Relaxed point defects in In7Ir8K15O30 (P-1)

Each is one defect in a periodic cell, named by the atoms that it adds and removes. Nearby atoms may have rearranged, and its site needn't be the most stable one. Unless it was free, the lattice is the bulk crystal's, which may come from another functional.

One interstitial Ir atom (In14Ir17K30O60, charge +3), loosely relaxed in r2SCAN:
121
Lattice="-0.4189 -11.8454 0.002 11.858 0.003 -0.0054 -0.4451 -5.0028 11.6333" pbc="T T T"
In -0.412 -11.826 0.025
Ir 9.168 -9.462 0.004
In 10.055 -6.289 0.016
Ir 10.953 -3.139 0.011
Ir 2.287 -2.365 0.008
Ir 8.68 -0.79 -0.003
O 7.849 -10.796 0.93
O 2.285 -9.247 0.939
O 6.344 -5.314 0.949
O 4.558 -11.534 0.983
O 10.99 -9.915 0.987
O 5.567 -8.382 0.999
O 8.637 -7.669 0.957
O 3.278 -6.014 1.01
O 0.906 -3.617 0.98
O 4.076 -2.964 0.951
O 7.346 -2.06 1.047
O 10.43 -1.361 0.988
O 1.893 -0.519 0.96
O 0.056 -6.908 1.052
O 9.647 -4.413 1.066
K 3.281 -12.892 2.637
K 6.527 -12.016 2.836
K 9.537 -11.266 2.814
K 4.144 -9.712 2.838
K 5.082 -6.618 2.839
K 0.403 -1.827 2.838
K 1.023 -10.53 2.883
K 7.377 -8.919 2.852
K 10.496 -8.173 2.852
K 1.878 -7.4 2.899
K 8.194 -5.816 2.862
K 11.461 -4.943 2.903
K 2.779 -4.272 2.85
K 5.891 -3.46 2.888
K 9.152 -2.577 2.909
O 5.208 -13.208 4.677
O 11.207 -11.796 4.667
O 6.039 -10.255 4.736
O 10.012 -6.344 4.734
O 4.622 -4.994 4.741
O 2.067 -2.615 4.67
O 8.308 -12.546 4.8
O 2.962 -10.885 4.811
O 9.061 -9.393 4.775
O 0.562 -8.721 4.769
O 3.604 -7.935 4.813
O 6.92 -7.064 4.771
O 1.411 -5.516 4.819
O 7.708 -4.012 4.752
O 10.977 -3.121 4.83
Ir 2.88 -13.167 5.451
In 6.902 -13.946 5.786
Ir 9.991 -13.169 5.798
Ir 4.748 -11.448 5.764
Ir 7.817 -10.754 5.765
In 10.869 -9.866 5.782
Ir 2.321 -9.221 5.831
In 5.525 -8.394 5.787
Ir 8.672 -7.603 5.785
In -0.012 -6.847 5.814
Ir 3.174 -6.153 5.794
Ir 6.451 -5.34 5.802
In 9.582 -4.482 5.815
Ir 0.86 -3.749 5.808
In 0.788 -12.193 6.086
In 4.287 -3.454 6.064
O 6.462 -11.989 6.758
O 9.55 -11.354 6.782
O 4.134 -9.741 6.799
O 7.397 -8.949 6.762
O 1.871 -7.418 6.787
O 5.013 -6.556 6.797
O 8.195 -5.831 6.801
O 2.56 -4.432 6.833
O 8.744 -14.432 6.866
O -0.18 -13.901 6.877
O 10.402 -8.077 6.883
O 11.462 -4.963 6.905
O 0.877 -10.326 6.962
O 6.112 -3.575 6.979
O 3.705 -12.472 7.064
K 1.846 -14.236 8.657
K 8.254 -12.622 8.718
K 5.948 -10.288 8.695
K 9.097 -9.451 8.703
K 3.619 -7.896 8.709
K 6.907 -7.12 8.671
K 10.504 -15.013 8.84
K 5.22 -13.42 8.822
K -0.563 -11.868 8.838
K 2.767 -10.901 8.804
K 0.473 -8.579 8.806
K 10.009 -6.317 8.799
K 1.371 -5.557 8.823
K 4.551 -4.88 8.812
K 7.872 -3.971 8.795
O 3.651 -14.791 10.51
O 1.341 -12.411 10.535
O 5.441 -8.473 10.539
O 6.492 -5.306 10.549
O 0.562 -15.461 10.633
O 6.978 -13.893 10.646
O 4.665 -11.524 10.623
O 7.742 -10.836 10.57
O 10.945 -9.907 10.578
O 9.121 -16.304 10.687
O 10.092 -13.209 10.681
O 2.352 -9.139 10.665
O 8.732 -7.59 10.663
O 0.022 -6.896 10.689
O 3.143 -6.047 10.667
Ir 2.33 -16.045 11.594
In 5.529 -15.266 11.584
Ir 0.05 -13.685 11.624
In 3.238 -12.896 11.575
Ir 6.432 -12.104 11.608
In 0.94 -10.529 11.63
Ir 4.135 -9.739 11.602
In 7.317 -8.95 11.62
In 5.061 -6.593 11.601

One interstitial Ir atom (In14Ir17K30O60, charge +1), loosely relaxed in r2SCAN:
121
Lattice="-0.4189 -11.8454 0.002 11.858 0.003 -0.0054 -0.4451 -5.0028 11.6333" pbc="T T T"
Ir 9.141 -9.48 0.009
Ir 6.884 -7.105 0.003
O 0.897 -3.71 0.811
O 7.799 -10.821 0.936
O 4.043 -2.943 0.941
O 10.362 -1.376 0.877
O 1.886 -0.546 0.917
O 4.515 -11.554 1.042
O 10.974 -9.951 0.982
O 2.278 -9.256 0.953
O 5.573 -8.368 1.048
O 8.657 -7.68 0.983
O 3.266 -6.041 0.996
O 6.356 -5.303 0.974
O 9.655 -4.423 1.029
O 0.059 -6.908 1.054
O 7.31 -2.068 1.053
K 0.313 -1.998 2.352
K 9.483 -11.284 2.767
K 4.187 -9.647 2.827
K 2.76 -4.299 2.766
K 3.159 -12.868 2.88
K 6.431 -12.052 2.907
K 1.017 -10.56 2.868
K 7.396 -8.922 2.902
K 10.514 -8.217 2.866
K 1.893 -7.402 2.901
K 5.08 -6.515 2.91
K 8.208 -5.811 2.864
K 11.478 -4.971 2.888
K 5.866 -3.44 2.867
K 9.146 -2.569 2.885
O 11.056 -11.79 4.634
O 3.089 -10.75 4.737
O 10.039 -6.353 4.723
O 7.716 -3.962 4.725
O 2.323 -2.747 4.658
O 5.055 -13.303 4.768
O 8.307 -12.56 4.824
O 6.05 -10.269 4.8
O 9.125 -9.432 4.836
O 0.607 -8.696 4.777
O 3.667 -7.804 4.804
O 6.943 -7.026 4.795
O 1.455 -5.47 4.82
O 4.613 -4.761 4.837
O 10.928 -3.182 4.815
Ir 0.501 -13.239 4.858
In 6.884 -13.952 5.8
Ir 10.007 -13.193 5.845
Ir 4.751 -11.49 5.823
Ir 7.834 -10.767 5.809
In 10.999 -9.959 5.841
Ir 2.405 -9.066 5.825
In 5.558 -8.36 5.797
Ir 8.704 -7.617 5.793
In 0.019 -6.84 5.806
Ir 3.232 -6.007 5.808
Ir 6.412 -5.247 5.798
In 9.562 -4.5 5.815
Ir 0.883 -3.75 5.852
In 4.158 -2.877 5.851
In 1.96 -11.853 6.094
O 6.486 -12.05 6.808
O 9.57 -11.398 6.814
O 4.188 -9.687 6.824
O 7.424 -8.945 6.785
O 1.908 -7.309 6.806
O 5.037 -6.477 6.793
O 8.187 -5.824 6.786
O 2.66 -4.253 6.813
O 8.741 -14.432 6.889
O 10.453 -8.116 6.865
O 11.459 -4.97 6.9
O 5.973 -3.483 6.88
O 3.509 -12.844 7.018
O 1.014 -10.276 7.01
O -0.346 -14.06 7.06
K 1.778 -14.25 8.673
K -0.452 -11.96 8.664
K 5.991 -10.285 8.69
K 9.116 -9.472 8.686
K 3.644 -7.849 8.698
K 6.872 -7.095 8.663
K 4.51 -4.766 8.697
K 7.762 -3.972 8.748
K 5.206 -13.391 8.812
K 8.277 -12.644 8.767
K 0.506 -8.571 8.793
K 9.981 -6.339 8.757
K 1.408 -5.507 8.765
K 10.41 -15.096 8.922
K 2.927 -10.931 8.854
O 3.649 -14.779 10.533
O 1.358 -12.437 10.517
O 10.932 -9.975 10.491
O 5.438 -8.466 10.537
O 6.407 -5.289 10.536
O 0.546 -15.479 10.625
O 4.682 -11.536 10.646
O 7.746 -10.839 10.572
O 2.378 -9.164 10.616
O 8.675 -7.604 10.606
O 0.008 -6.884 10.606
O 3.14 -6.032 10.633
O 9.047 -16.323 10.657
O 6.951 -13.904 10.663
O 10.086 -13.229 10.676
In 0.942 -10.587 11.546
Ir 10.48 -8.176 11.527
Ir 2.314 -16.057 11.599
In 5.491 -15.271 11.61
Ir 0.043 -13.702 11.625
In 3.245 -12.909 11.598
In 9.617 -11.315 11.623
Ir 4.138 -9.742 11.608
In 7.301 -8.956 11.613
Ir 1.839 -7.381 11.569
In 5.02 -6.582 11.614
Ir 8.174 -5.801 11.59
In 11.394 -4.984 11.588

One interstitial Ir atom (In14Ir17K30O60, charge +2, atomic moments summing to 1 μB), loosely relaxed in r2SCAN:
121
Lattice="-0.4189 -11.8454 0.002 11.858 0.003 -0.0054 -0.4451 -5.0028 11.6333" pbc="T T T"
In -0.412 -11.827 0.025
Ir 9.169 -9.465 0.004
In 10.055 -6.289 0.014
Ir 10.952 -3.141 0.012
Ir 2.286 -2.362 0.01
Ir 8.679 -0.789 -0.002
O 7.848 -10.796 0.935
O 2.289 -9.244 0.941
O 6.351 -5.308 0.949
O 4.562 -11.536 0.99
O 10.991 -9.921 0.993
O 5.562 -8.386 1.005
O 8.645 -7.666 0.96
O 3.271 -6.017 1.02
O 0.905 -3.619 0.984
O 4.078 -2.956 0.958
O 10.435 -1.353 0.995
O 1.892 -0.515 0.969
O 0.057 -6.898 1.059
O 9.639 -4.422 1.072
O 7.339 -2.065 1.054
K 3.274 -12.887 2.644
K 6.53 -12.016 2.829
K 9.539 -11.267 2.811
K 4.143 -9.708 2.832
K 7.38 -8.918 2.841
K 10.497 -8.173 2.842
K 5.084 -6.611 2.829
K 2.777 -4.264 2.847
K 0.406 -1.828 2.83
K 1.025 -10.523 2.874
K 1.877 -7.399 2.895
K 8.192 -5.819 2.856
K 11.461 -4.94 2.897
K 5.888 -3.461 2.883
K 9.156 -2.577 2.898
O 5.21 -13.202 4.671
O 11.215 -11.797 4.667
O 6.035 -10.255 4.734
O 10.014 -6.343 4.733
O 4.623 -4.991 4.734
O 7.709 -4.011 4.75
O 2.063 -2.603 4.67
O 8.307 -12.55 4.798
O 2.96 -10.884 4.791
O 9.061 -9.396 4.774
O 0.558 -8.716 4.767
O 3.606 -7.933 4.807
O 6.918 -7.067 4.767
O 1.409 -5.516 4.818
O 10.976 -3.122 4.828
Ir 2.906 -13.184 5.47
In 6.9 -13.947 5.787
Ir 9.993 -13.168 5.8
Ir 4.743 -11.447 5.76
Ir 7.814 -10.755 5.762
In 10.872 -9.869 5.782
Ir 2.318 -9.215 5.825
In 5.523 -8.393 5.784
Ir 8.672 -7.605 5.784
In -0.012 -6.847 5.816
Ir 3.172 -6.156 5.794
Ir 6.453 -5.341 5.8
In 9.582 -4.482 5.814
Ir 0.862 -3.747 5.81
In 0.804 -12.196 6.078
In 4.28 -3.474 6.077
O 6.461 -11.99 6.757
O 9.547 -11.354 6.781
O 4.131 -9.74 6.794
O 7.393 -8.951 6.762
O 1.866 -7.412 6.796
O 5.014 -6.556 6.798
O 8.198 -5.831 6.801
O 2.554 -4.434 6.848
O 8.743 -14.433 6.866
O -0.172 -13.896 6.88
O 10.405 -8.079 6.883
O 11.46 -4.96 6.905
O 0.873 -10.331 6.958
O 6.115 -3.574 6.981
O 3.717 -12.466 7.079
K 1.843 -14.237 8.671
K 8.254 -12.624 8.726
K 5.941 -10.293 8.704
K 9.097 -9.449 8.707
K 3.613 -7.899 8.715
K 6.909 -7.119 8.674
K 10.506 -15.01 8.845
K 5.223 -13.421 8.831
K -0.558 -11.872 8.837
K 2.764 -10.895 8.807
K 0.471 -8.583 8.812
K 10.009 -6.32 8.807
K 1.369 -5.561 8.831
K 4.548 -4.882 8.819
K 7.872 -3.974 8.802
O 3.655 -14.789 10.505
O 1.347 -12.403 10.528
O 5.445 -8.466 10.529
O 6.483 -5.305 10.545
O 0.559 -15.469 10.628
O 6.977 -13.899 10.643
O 4.655 -11.531 10.62
O 7.747 -10.832 10.559
O 10.943 -9.918 10.571
O 9.123 -16.308 10.678
O 10.092 -13.208 10.677
O 2.344 -9.14 10.664
O 8.728 -7.593 10.661
O 0.021 -6.892 10.683
O 3.145 -6.047 10.663
Ir 2.331 -16.046 11.596
In 5.529 -15.265 11.586
Ir 0.051 -13.683 11.624
In 3.237 -12.893 11.576
Ir 6.433 -12.105 11.606
In 0.939 -10.529 11.63
Ir 4.133 -9.738 11.603
In 7.317 -8.952 11.618
In 5.061 -6.596 11.603

One interstitial In atom (In15Ir16K30O60, charge +1), loosely relaxed in r2SCAN:
121
Lattice="-0.4189 -11.8454 0.002 11.858 0.003 -0.0054 -0.4451 -5.0028 11.6333" pbc="T T T"
In 5.917 -10.293 0.031
Ir 9.125 -9.475 0.027
In 3.656 -7.933 0.017
Ir 6.833 -7.141 0.026
In 1.398 -5.564 0.046
Ir 4.587 -4.764 0.023
Ir 2.304 -2.395 0.028
In 5.483 -1.605 0.004
In 11.845 -0.009 0.013
Ir 8.659 -0.787 0.057
Ir 10.968 -3.157 0.185
O 7.815 -10.801 1
O 10.949 -9.947 0.986
O 2.248 -9.285 0.966
O 8.616 -7.68 0.979
O 6.363 -5.332 0.98
O 4.08 -2.963 0.992
O 1.886 -0.566 0.98
O 4.501 -11.586 1.058
O 5.502 -8.419 1.106
O 0.031 -6.944 1.067
O 3.265 -6.029 1.073
O 9.613 -4.474 1.119
O 0.952 -3.647 1.053
O 7.333 -2.082 1.079
O 10.435 -1.325 1.067
K 0.962 -10.55 2.833
K 10.448 -8.216 2.847
K 3.184 -12.92 2.879
K 6.423 -12.095 2.911
K 9.542 -11.323 2.88
K 4.061 -9.78 2.941
K 7.327 -8.947 2.895
K 1.865 -7.401 2.912
K 5.034 -6.553 2.925
K 8.145 -5.859 2.868
K 11.467 -4.983 2.911
K 2.762 -4.229 2.923
K 5.881 -3.495 2.868
K 9.145 -2.601 2.913
K 0.447 -1.883 2.888
O -0.501 -11.925 4.723
O 0.545 -8.738 4.712
O 9.981 -6.382 4.691
O 7.668 -3.999 4.715
O 5.011 -13.372 4.754
O 8.257 -12.619 4.822
O 2.786 -11.044 4.834
O 5.937 -10.362 4.816
O 9.036 -9.496 4.786
O 3.57 -7.897 4.807
O 6.85 -7.066 4.787
O 1.428 -5.495 4.82
O 4.564 -4.807 4.841
O 11.004 -3.142 4.794
O 2.229 -2.436 4.756
Ir 7.731 -10.838 5.749
In 10.98 -10.027 5.728
Ir 8.638 -7.642 5.72
In 9.567 -4.484 5.712
In 6.851 -13.993 5.803
Ir 10.056 -13.211 5.775
In 1.381 -12.405 5.799
Ir 4.563 -11.6 5.82
Ir 2.287 -9.238 5.792
In 5.426 -8.427 5.769
In 0.009 -6.858 5.763
Ir 3.189 -6.065 5.806
Ir 6.364 -5.284 5.789
Ir 0.913 -3.709 5.801
In 4.091 -2.907 5.817
O 9.552 -11.434 6.715
O 7.312 -8.957 6.701
O 10.406 -8.161 6.692
O 8.15 -5.847 6.715
O -0.032 -13.751 6.77
O 6.378 -12.077 6.791
O 4.042 -9.796 6.803
O 1.895 -7.406 6.765
O 5.01 -6.536 6.793
O 11.456 -4.964 6.84
O 2.673 -4.285 6.796
O 8.746 -14.498 6.852
O 3.26 -12.882 6.89
O 0.952 -10.518 6.854
O 5.932 -3.504 6.878
In 8.602 -10.025 8.211
K 9.817 -5.684 8.591
K 10.622 -14.887 8.747
K 1.81 -14.291 8.711
K -0.488 -11.854 8.731
K 2.802 -11.122 8.743
K 5.705 -10.354 8.745
K 1.041 -8.786 8.7
K 3.744 -7.847 8.706
K 6.941 -7.135 8.697
K 1.393 -5.558 8.746
K 4.503 -4.803 8.693
K 5.064 -13.401 8.76
K 8.219 -12.889 8.805
K 7.626 -3.91 8.792
K 10.415 -8.145 9.09
O 3.639 -14.813 10.55
O 0.529 -15.514 10.631
O 1.338 -12.431 10.561
O 7.666 -10.922 10.566
O 5.446 -8.49 10.563
O 3.139 -6.066 10.649
O 6.459 -5.32 10.59
O 9.075 -16.28 10.694
O 6.882 -13.94 10.691
O 10.073 -13.231 10.667
O 4.607 -11.58 10.683
O 10.994 -9.91 10.687
O 2.4 -9.203 10.698
O 0.025 -6.95 10.721
O 8.754 -7.565 10.777
Ir 2.303 -16.086 11.616
Ir 0.022 -13.715 11.629
In 9.595 -11.314 11.619
In 7.323 -8.982 11.604

O in place of one K atom (In14Ir16K29O61, charge -1), loosely relaxed in r2SCAN:
120
Lattice="-0.4189 -11.8454 0.002 11.858 0.003 -0.0054 -0.4451 -5.0028 11.6333" pbc="T T T"
In 5.957 -10.265 0.006
In 10.073 -6.283 0.008
In 1.361 -5.529 0.008
Ir 8.67 -0.783 -0.001
O 2.267 -9.282 0.923
O 0.89 -3.606 0.875
O 7.849 -10.802 0.977
O 10.968 -9.922 0.97
O 8.645 -7.668 0.967
O 0.065 -6.953 0.962
O 3.268 -6.007 1.03
O 6.352 -5.305 0.968
O 9.656 -4.41 1.005
O 4.041 -2.955 0.963
O 10.444 -1.365 0.967
O 1.888 -0.559 0.954
O 4.527 -11.562 1.056
O 5.543 -8.381 1.074
O 7.344 -2.067 1.072
K 0.945 -10.553 2.831
K 1.904 -7.505 2.807
K 3.161 -12.914 2.864
K 6.484 -12.078 2.921
K 9.585 -11.298 2.876
K 4.096 -9.761 2.935
K 7.393 -8.918 2.906
K 10.575 -7.994 2.87
K 5.054 -6.522 2.919
K 8.276 -5.792 2.878
K 2.568 -4.252 2.869
K 5.858 -3.476 2.867
K 9.274 -2.687 2.91
K 0.375 -2.091 2.883
O 0.582 -5.66 3.784
O 5.019 -13.347 4.728
O -0.491 -11.891 4.739
O 0.533 -8.722 4.742
O 7.694 -3.978 4.732
O 8.302 -12.582 4.822
O 2.788 -11.006 4.819
O 5.956 -10.323 4.789
O 9.061 -9.429 4.84
O 3.6 -7.864 4.806
O 6.893 -7.043 4.822
O 9.892 -6.389 4.823
O 4.587 -4.776 4.833
O 2.214 -2.394 4.794
O 11.013 -3.066 4.929
O 1.434 -5.333 5.018
In -0.064 -6.834 5.724
In 6.88 -13.952 5.791
Ir 10.055 -13.132 5.844
In 1.383 -12.345 5.814
Ir 4.576 -11.562 5.795
Ir 7.763 -10.782 5.799
In 10.956 -9.989 5.794
Ir 2.291 -9.2 5.796
In 5.482 -8.427 5.789
Ir 3.223 -6.037 5.804
Ir 6.39 -5.254 5.811
In 9.601 -4.466 5.791
In 4.107 -2.866 5.815
Ir 8.633 -7.631 5.851
Ir 0.906 -3.612 5.912
O 1.867 -7.367 6.73
O 6.379 -12.047 6.762
O 9.529 -11.325 6.798
O 4.064 -9.77 6.787
O 7.325 -8.99 6.812
O 4.998 -6.513 6.783
O 8.157 -5.809 6.808
O 2.734 -4.239 6.832
O 8.734 -14.414 6.881
O -0.026 -13.665 6.857
O 3.277 -12.838 6.883
O 0.969 -10.459 6.874
O 10.419 -8.13 6.874
O 11.455 -4.953 6.902
O 5.954 -3.468 6.877
K 1.822 -14.26 8.715
K 5.103 -13.372 8.736
K 8.238 -12.624 8.719
K -0.49 -11.86 8.715
K 2.799 -10.999 8.729
K 5.916 -10.305 8.682
K 9.083 -9.45 8.695
K 0.503 -8.624 8.722
K 3.601 -7.889 8.684
K 6.868 -7.094 8.667
K 1.422 -5.536 8.715
K 4.552 -4.781 8.704
K 7.792 -3.953 8.748
K 10.541 -14.968 8.755
K 10.003 -6.316 8.751
O 3.665 -14.793 10.547
O 1.361 -12.415 10.525
O 10.942 -9.924 10.509
O 5.438 -8.461 10.535
O 9.1 -16.299 10.646
O 0.553 -15.523 10.607
O 6.925 -13.902 10.646
O 10.077 -13.215 10.635
O 4.645 -11.542 10.635
O 7.723 -10.847 10.562
O 2.355 -9.177 10.621
O 8.691 -7.573 10.626
O 0.03 -6.883 10.593
O 3.17 -6.042 10.63
O 6.458 -5.29 10.574
Ir 2.324 -16.072 11.599
Ir 8.706 -14.468 11.625
Ir 0.04 -13.708 11.574
In 3.231 -12.897 11.609
Ir 6.42 -12.109 11.63
Ir 4.125 -9.741 11.606
In 7.317 -8.953 11.615
Ir 10.504 -8.144 11.568
Ir 1.837 -7.378 11.582
In 5.038 -6.591 11.629
In 11.41 -5.006 11.619

O in place of one K atom (In14Ir16K29O61, charge -3), loosely relaxed in r2SCAN:
120
Lattice="-0.4189 -11.8454 0.002 11.858 0.003 -0.0054 -0.4451 -5.0028 11.6333" pbc="T T T"
In 5.958 -10.255 0.032
In 3.66 -7.884 0.009
Ir 6.86 -7.105 0
In 10.086 -6.284 0.011
In 1.345 -5.522 -0.001
In 5.484 -1.58 0.02
Ir 8.673 -0.778 0.008
O 0.884 -3.583 0.842
O 10.979 -9.928 0.921
O 2.241 -9.256 0.921
O 8.642 -7.67 0.946
O 0.072 -7.014 0.862
O 9.644 -4.379 0.925
O 7.859 -10.79 0.991
O 3.256 -5.99 1.046
O 6.359 -5.306 0.98
O 4.035 -2.954 0.983
O 10.454 -1.358 0.962
O 1.89 -0.557 0.964
O 4.533 -11.544 1.094
O 5.541 -8.37 1.098
O 7.347 -2.067 1.087
K 0.958 -10.514 2.829
K 10.544 -8.036 2.841
K 3.169 -12.914 2.882
K 6.495 -12.07 2.941
K 9.596 -11.283 2.893
K 7.396 -8.867 2.947
K 1.752 -7.22 2.903
K 8.502 -5.764 2.879
K 2.38 -4.271 2.887
K 5.854 -3.508 2.895
K 9.333 -2.744 2.913
K 0.375 -2.087 2.895
K 4.043 -9.688 2.968
K 5.056 -6.5 2.974
O 11.558 -5.769 3.379
O 5.038 -13.353 4.729
O -0.477 -11.875 4.737
O 0.554 -8.737 4.713
O 7.709 -3.985 4.726
O 8.324 -12.605 4.802
O 2.796 -11.012 4.821
O 5.948 -10.327 4.797
O 3.604 -7.832 4.85
O 2.266 -2.387 4.785
O 9.023 -9.441 4.884
O 6.893 -7.051 4.868
O 9.731 -6.493 4.928
O 4.62 -4.787 4.904
O 11.065 -3.062 4.941
O 1.66 -5.358 5
In -0.016 -6.647 5.363
In 9.652 -4.506 5.743
In 6.91 -13.97 5.787
Ir 10.084 -13.14 5.842
In 1.387 -12.348 5.811
Ir 4.578 -11.573 5.802
Ir 7.755 -10.815 5.814
In 10.962 -9.934 5.804
Ir 2.288 -9.183 5.802
In 5.485 -8.426 5.832
In 4.133 -2.873 5.825
Ir 3.266 -6.03 5.933
Ir 6.425 -5.266 5.86
Ir 0.979 -3.647 5.909
Ir 8.598 -7.674 5.969
O 1.85 -7.37 6.73
O 6.373 -12.08 6.778
O 9.535 -11.332 6.797
O 4.059 -9.783 6.801
O 8.762 -14.435 6.868
O -0.004 -13.658 6.861
O 3.282 -12.842 6.898
O 0.973 -10.466 6.874
O 7.263 -9.096 6.892
O 10.434 -8.135 6.875
O 5.12 -6.552 6.892
O 8.171 -5.814 6.877
O 11.499 -4.96 6.864
O 2.785 -4.209 6.899
O 5.991 -3.451 6.909
K 10.568 -14.997 8.711
K 1.829 -14.259 8.713
K 5.093 -13.381 8.746
K 8.238 -12.633 8.7
K -0.491 -11.852 8.697
K 2.784 -10.99 8.726
K 5.88 -10.338 8.707
K 9.089 -9.453 8.686
K 0.494 -8.589 8.652
K 3.606 -7.884 8.671
K 6.898 -7.124 8.708
K 10.054 -6.322 8.682
K 1.436 -5.573 8.656
K 4.583 -4.782 8.716
K 7.812 -3.965 8.742
O 1.379 -12.409 10.498
O 10.945 -9.91 10.486
O 9.099 -16.307 10.638
O 0.581 -15.569 10.576
O 3.671 -14.785 10.572
O 6.914 -13.904 10.644
O 10.066 -13.228 10.582
O 7.717 -10.857 10.555
O 2.358 -9.172 10.626
O 5.43 -8.458 10.553
O 8.695 -7.549 10.609
O 0.051 -6.873 10.572
O 3.187 -6.028 10.644
O 6.459 -5.281 10.599
O 4.627 -11.545 10.657
Ir 0.044 -13.721 11.504
Ir 10.506 -8.128 11.536
Ir 2.33 -16.067 11.616
Ir 8.708 -14.469 11.604
Ir 4.12 -9.738 11.624
In 7.312 -8.948 11.604
Ir 1.843 -7.368 11.578
In -0.437 -5.013 11.603

O in place of one K atom (In14Ir16K29O61, charge -2, atomic moments summing to 0.8 μB), loosely relaxed in r2SCAN:
120
Lattice="-0.4189 -11.8454 0.002 11.858 0.003 -0.0054 -0.4451 -5.0028 11.6333" pbc="T T T"
In 5.954 -10.26 0.023
Ir 6.859 -7.106 -0.002
In 1.348 -5.526 0
In 5.481 -1.584 0.015
Ir 8.668 -0.783 0.008
O 2.25 -9.255 0.939
O 0.056 -6.98 0.905
O 0.882 -3.598 0.864
O 7.851 -10.797 0.988
O 10.968 -9.925 0.953
O 8.641 -7.669 0.958
O 3.258 -5.996 1.039
O 6.35 -5.306 0.977
O 9.646 -4.409 0.979
O 4.033 -2.956 0.981
O 10.447 -1.363 0.972
O 1.884 -0.558 0.971
O 4.533 -11.553 1.086
O 5.54 -8.372 1.09
O 7.343 -2.07 1.087
K 0.959 -10.533 2.839
K 10.553 -8.03 2.848
K 3.166 -12.915 2.886
K 6.488 -12.073 2.934
K 9.591 -11.296 2.888
K 7.386 -8.902 2.926
K 1.856 -7.349 2.881
K 8.299 -5.785 2.872
K 2.453 -4.269 2.886
K 5.842 -3.487 2.889
K 9.299 -2.711 2.917
K 0.38 -2.071 2.895
K 4.068 -9.725 2.96
K 5.044 -6.507 2.957
O -0.014 -5.758 3.495
O 5.032 -13.349 4.731
O -0.476 -11.883 4.734
O 0.556 -8.73 4.72
O 7.706 -3.973 4.724
O 8.316 -12.597 4.805
O 2.797 -11.013 4.824
O 5.955 -10.321 4.792
O 9.053 -9.432 4.845
O 3.609 -7.842 4.837
O 6.89 -7.044 4.834
O 9.806 -6.424 4.849
O 2.25 -2.396 4.791
O 4.603 -4.784 4.88
O 11.048 -3.074 4.929
O 1.587 -5.362 4.989
In -0.008 -6.728 5.54
In 6.897 -13.957 5.786
Ir 10.077 -13.138 5.835
In 1.388 -12.352 5.814
Ir 4.584 -11.567 5.8
Ir 7.767 -10.799 5.796
In 10.969 -9.954 5.794
Ir 2.302 -9.192 5.801
In 5.491 -8.422 5.814
Ir 6.415 -5.256 5.835
In 9.627 -4.48 5.773
In 4.124 -2.872 5.824
Ir 8.62 -7.646 5.885
Ir 3.247 -6.033 5.889
Ir 0.957 -3.648 5.91
O 1.865 -7.377 6.741
O 6.387 -12.058 6.769
O 9.54 -11.327 6.786
O 4.071 -9.776 6.798
O 7.31 -9.04 6.841
O 10.445 -8.11 6.836
O 8.174 -5.814 6.834
O 8.752 -14.424 6.872
O -0.016 -13.665 6.853
O 3.286 -12.837 6.893
O 0.974 -10.462 6.872
O 5.085 -6.537 6.85
O 11.482 -4.964 6.875
O 2.769 -4.221 6.875
O 5.982 -3.458 6.895
K 10.56 -14.991 8.728
K 1.824 -14.259 8.712
K 5.099 -13.374 8.737
K 8.239 -12.626 8.702
K -0.49 -11.858 8.698
K 2.793 -10.991 8.726
K 5.902 -10.315 8.691
K 9.099 -9.442 8.671
K 0.499 -8.6 8.679
K 3.611 -7.881 8.679
K 6.894 -7.109 8.688
K 10.035 -6.324 8.712
K 1.432 -5.557 8.688
K 4.573 -4.78 8.71
K 7.802 -3.961 8.745
O 1.366 -12.413 10.516
O 10.939 -9.915 10.495
O 5.434 -8.457 10.549
O 9.097 -16.306 10.645
O 0.567 -15.548 10.602
O 3.664 -14.789 10.568
O 6.917 -13.904 10.644
O 10.068 -13.229 10.605
O 4.634 -11.542 10.646
O 7.716 -10.849 10.553
O 2.352 -9.171 10.627
O 8.69 -7.565 10.622
O 0.035 -6.881 10.591
O 3.175 -6.029 10.649
O 6.457 -5.286 10.591
Ir 0.037 -13.717 11.543
Ir 2.325 -16.066 11.624
Ir 8.704 -14.47 11.616
In 3.221 -12.891 11.628
In 9.626 -11.289 11.628
Ir 4.12 -9.737 11.617
In 7.313 -8.95 11.614
Ir 10.501 -8.138 11.559
Ir 1.837 -7.371 11.588
In -0.444 -5.012 11.62
